Relaxed surfaces of SiV3Ru4 (P4/mmm)

Miller indices refer to the conventional cell with roughly a = 4.2 Å, c = 5.9 Å. A slab's termination, or an adsorbate's site, needn't be the most stable one. Unless it was free, the lattice is the bulk crystal's, which may come from another functional.

A (112) slab (20 Ru, 5 Si and 15 V atoms, net moment 7.3 μB), relaxed in r2SCAN:
40
Lattice="5.8986 0 0 0 8.4404 0 0 0 23.0814" pbc="T T F"
V 2.949 2.249 7.245
V 0 2.266 7.281
V 0 6.421 7.256
Si 2.949 6.436 7.323
Ru 1.498 0.096 7.437
Ru 4.401 0.096 7.437
Ru 1.486 4.356 7.502
Ru 4.412 4.356 7.502
V 0 0.155 9.305
V 2.949 0.153 9.332
V 2.949 4.365 9.385
Ru 1.475 2.269 9.466
Ru 4.424 2.269 9.466
Si 0 4.372 9.458
Ru 1.467 6.465 9.501
Ru 4.432 6.465 9.501
Ru 1.474 0.177 11.539
Ru 4.424 0.177 11.539
V 0 2.257 11.541
Si 2.949 2.257 11.541
Ru 1.474 4.337 11.543
Ru 4.424 4.337 11.543
V 0 6.477 11.541
V 2.949 6.477 11.541
Si 0 0.143 13.624
Ru 1.475 2.245 13.615
Ru 4.424 2.245 13.615
Ru 1.467 6.489 13.58
Ru 4.432 6.489 13.58
V 2.949 0.15 13.697
V 2.949 4.361 13.75
V 0 4.359 13.776
Ru 1.486 0.159 15.579
Ru 4.412 0.159 15.579
Ru 1.498 4.418 15.644
Ru 4.401 4.418 15.644
V 0 2.249 15.8
V 2.949 2.265 15.837
V 0 6.534 15.825
Si 2.949 6.518 15.758

A (100) slab (12 Ru, 3 Si and 9 V atoms, net moment 4.2 μB), relaxed in r2SCAN with the first 8 atoms held:
24
Lattice="4.1709 0 0 0 6.0372 0 0 0 24.9873" pbc="T T F"
Si 0 0 11.451
Ru 2.085 1.45 11.451
V 0 3.019 11.451
Ru 2.085 4.588 11.451
V 2.085 0 13.536
Ru 0 1.45 13.536
V 2.085 3.019 13.536
Ru 0 4.588 13.536
Si 0 0 7.227
V 0 3.019 7.217
Ru 2.085 1.455 7.4
Ru 2.085 4.582 7.4
V 2.085 0 9.289
V 2.085 3.019 9.283
Ru 0 1.48 9.41
Ru 0 4.557 9.41
Si 0 0 15.638
Ru 2.085 1.489 15.615
Ru 2.085 4.548 15.615
V 0 3.019 15.699
Ru 0 1.49 17.578
Ru 0 4.547 17.578
V 2.085 0 17.737
V 2.085 3.019 17.821

A (102) slab (20 Ru, 5 Si and 15 V atoms, net moment 7.4 μB), relaxed in r2SCAN with the first 16 atoms held:
40
Lattice="4.1709 0 0 0 10.2973 0 0 0 25.6607" pbc="T T F"
Ru 0 6.079 10.948
Ru 0 1 11.045
Si 0 3.54 10.996
V 0 8.688 10.996
V 2.085 1.85 12.219
Ru 2.085 4.39 12.171
V 2.085 6.999 12.219
Ru 2.085 9.608 12.267
Si 0 0.161 13.442
Ru 0 2.7 13.393
V 0 5.309 13.442
Ru 0 7.919 13.49
Ru 2.085 1.011 14.616
V 2.085 3.62 14.664
Ru 2.085 6.229 14.713
V 2.085 8.769 14.664
V 2.085 3.479 7.348
V 2.085 8.508 7.42
Ru 2.085 0.937 7.582
Ru 2.085 6.017 7.6
V 0 1.787 8.477
Si 0 6.931 8.456
Ru 0 4.241 8.583
Ru 0 9.405 8.582
V 2.085 0.102 9.719
V 2.085 5.258 9.719
Ru 2.085 2.681 9.857
Ru 2.085 7.831 9.873
Ru 0 4.512 15.777
Ru 0 9.641 15.815
V 0 1.884 15.931
Si 0 7.065 15.879
Ru 2.085 2.944 17.005
Ru 2.085 8.044 17.046
V 2.085 0.235 17.243
V 2.085 5.353 17.294
Ru 0 1.276 18.091
Ru 0 6.204 18.081
Si 0 3.762 18.18
V 0 8.858 18.243

A (113) slab (28 Ru, 7 Si and 21 V atoms, net moment 8.6 μB), relaxed in r2SCAN with the first 20 atoms held:
56
Lattice="5.8986 0 0 2.9493 10.7113 0 0 0 25.8298" pbc="T T F"
Ru 4.424 7.874 10.971
Ru 7.373 7.874 10.971
V 2.949 9.977 11.436
V 5.899 9.977 11.436
Ru 1.475 1.368 11.901
Ru 4.424 1.368 11.901
V 2.949 3.403 12.267
Si 5.899 3.403 12.267
Ru 4.424 5.438 12.633
Ru 7.373 5.438 12.633
V 2.949 7.54 13.098
V 5.899 7.54 13.098
Ru 4.424 9.643 13.563
Ru 7.373 9.643 13.563
Si 2.949 0.967 13.929
V 5.899 0.967 13.929
Ru 1.475 3.002 14.296
Ru 4.424 3.002 14.296
V 2.949 5.104 14.76
V 5.899 5.104 14.76
V 2.949 0.086 7.209
Si 5.899 0.145 7.46
Ru 1.448 2.099 7.866
Ru 4.45 2.099 7.866
V 5.899 4.228 7.997
V 2.949 4.195 8.09
Ru 4.429 6.186 8.653
Ru 7.369 6.186 8.653
V 2.949 8.28 8.693
Si 5.899 8.232 8.93
Ru 4.433 10.279 9.396
Ru 7.364 10.279 9.396
V 2.949 1.691 9.704
V 5.899 1.702 9.765
Ru 1.472 3.776 10.215
Ru 4.426 3.776 10.215
V 5.899 5.844 10.535
Si 2.949 5.853 10.584
Ru 4.41 7.173 15.135
Ru 7.387 7.173 15.135
Si 2.949 9.226 15.583
V 5.899 9.225 15.65
Ru 1.473 0.585 15.958
Ru 4.425 0.585 15.958
V 2.949 2.655 16.518
V 5.899 2.716 16.564
Ru 1.461 4.75 16.688
Ru 4.438 4.75 16.688
V 2.949 6.747 17.338
Si 5.899 6.759 17.25
Ru 4.428 8.812 17.486
Ru 7.369 8.812 17.486
V 5.899 0.118 18.061
V 2.949 0.052 18.169
Ru 1.482 2.103 18.28
Ru 4.416 2.103 18.28
